Relaxed surfaces of Mn3GaN (Cmcm)

Miller indices refer to the conventional cell with roughly a = 2.9 Å, b = 10.6 Å, c = 7.9 Å. A slab's termination, or an adsorbate's site, needn't be the most stable one. Unless it was free, the lattice is the bulk crystal's, which may come from another functional.

A (130) slab (10 Ga, 30 Mn and 10 N atoms, net moment 33.3 μB), relaxed in r2SCAN:
50
Lattice="6.9125 0 0 0 7.8672 0 0 0 24.3807" pbc="T T F"
Ga 2.035 1.967 7.132
Mn 0.095 0.316 7.437
Mn 0.095 3.617 7.437
Mn 4.722 1.967 7.464
N 5.066 0.009 7.657
N 5.066 3.925 7.657
Mn 5.342 5.9 7.841
Mn 3.064 4.246 7.852
Mn 3.064 7.554 7.852
Ga 1.102 5.9 7.998
Ga 0.251 1.967 9.437
Mn 5.192 0.312 9.666
Mn 5.192 3.622 9.666
Mn 2.909 1.967 9.759
N 3.205 3.937 9.954
N 3.205 7.864 9.954
Mn 1.213 4.278 10.168
Mn 3.492 5.9 10.154
Mn 1.213 7.523 10.168
Ga 6.142 5.9 10.447
Ga 5.3 1.967 11.666
Mn 3.34 0.312 11.947
Mn 3.34 3.622 11.947
Mn 1.046 1.967 11.961
N 1.349 0 12.19
N 1.349 3.934 12.19
Mn 6.27 4.245 12.434
Mn 1.652 5.9 12.419
Mn 6.27 7.556 12.434
Ga 4.309 5.9 12.714
Ga 3.467 1.967 13.934
Mn 1.485 0.345 14.213
Mn 6.118 1.967 14.227
Mn 1.485 3.589 14.213
N 6.404 0.003 14.427
N 6.404 3.931 14.427
Mn 6.701 5.9 14.621
Mn 4.417 4.246 14.715
Mn 4.417 7.555 14.715
Ga 2.447 5.9 14.944
Ga 1.595 1.967 16.383
Mn 6.545 0.313 16.529
Mn 4.268 1.967 16.54
Mn 6.545 3.621 16.529
N 4.544 3.942 16.724
N 4.544 7.859 16.724
Mn 2.602 4.25 16.944
Mn 4.888 5.9 16.917
Mn 2.602 7.551 16.944
Ga 0.662 5.9 17.249

A (001) slab (4 Ga, 12 Mn and 4 N atoms, net moment 12.1 μB), relaxed in r2SCAN with the first 10 atoms held:
20
Lattice="2.9235 0 0 1.4618 5.3435 0 0 0 28.3787" pbc="T T F"
Mn 2.924 0.394 11.074
Ga 1.462 2.617 11.074
Mn 2.924 3.965 12.709
N 0 0 13.04
Mn 1.462 1.378 13.371
Ga 2.924 2.726 15.007
Mn 1.462 4.95 15.007
Mn 1.462 1.378 16.643
N 0 0 16.974
Mn 2.924 3.965 17.305
Ga 2.924 2.737 7.019
Mn 1.462 4.966 7.144
Mn 1.462 1.397 8.758
N 2.923 0.012 9.114
Mn 2.923 3.954 9.432
Ga 1.462 2.618 18.94
Mn 2.924 0.341 18.97
Mn 2.924 3.933 20.662
N 1.462 5.292 20.937
Mn 1.462 1.345 21.195

A (131) slab (10 Ga, 30 Mn and 10 N atoms, net moment 33.9 μB), relaxed in r2SCAN with the first 20 atoms held:
50
Lattice="6.9125 0 0 1.8546 8.1854 0 0 0 24.6945" pbc="T T F"
Mn 1.653 3.73 10.432
Mn 3.341 6.078 10.581
Ga 4.299 3.653 10.702
N 1.349 5.69 10.735
Ga 5.311 7.726 10.768
Mn 6.269 5.301 10.89
Mn 7.957 7.649 11.038
Mn 1.487 1.037 11.484
N 6.407 1.285 11.821
Mn 4.414 1.533 12.158
Mn 6.711 3.106 12.604
Mn 1.487 5.454 12.753
Ga 2.445 3.029 12.874
N 6.407 5.066 12.907
Ga 3.456 7.103 12.94
Mn 4.414 4.677 13.062
Mn 6.102 7.025 13.21
Mn 6.544 0.413 13.656
N 4.552 0.661 13.993
Mn 2.559 0.909 14.33
Mn 5.094 2.328 7.248
N 3.228 2.68 7.558
Mn 1.27 2.84 7.748
Mn 3.538 4.411 8.281
Ga 6.193 4.361 8.298
Mn 5.164 6.698 8.412
Ga 5.302 0.122 8.532
Mn 8.168 5.928 8.64
N 3.238 6.347 8.573
Mn 0.998 0.077 8.866
Mn 3.323 1.658 9.258
N 1.358 1.889 9.649
Mn 6.278 2.167 9.967
Mn 4.853 2.498 14.72
Mn 6.548 4.802 14.912
Ga 0.581 2.388 15.033
N 4.555 4.46 15.068
Ga 1.613 6.487 15.132
Mn 2.554 4.058 15.241
Mn 4.312 6.405 15.546
Mn 6.527 7.976 15.899
N 2.699 0.099 16.139
Mn 0.771 0.239 16.538
Mn 3.053 1.863 16.931
Ga 5.735 1.746 17.22
Mn 4.714 4.127 17.157
N 2.696 3.764 17.292
Ga 6.699 5.829 17.339
Mn 7.665 3.409 17.413
Mn 2.393 5.69 17.499
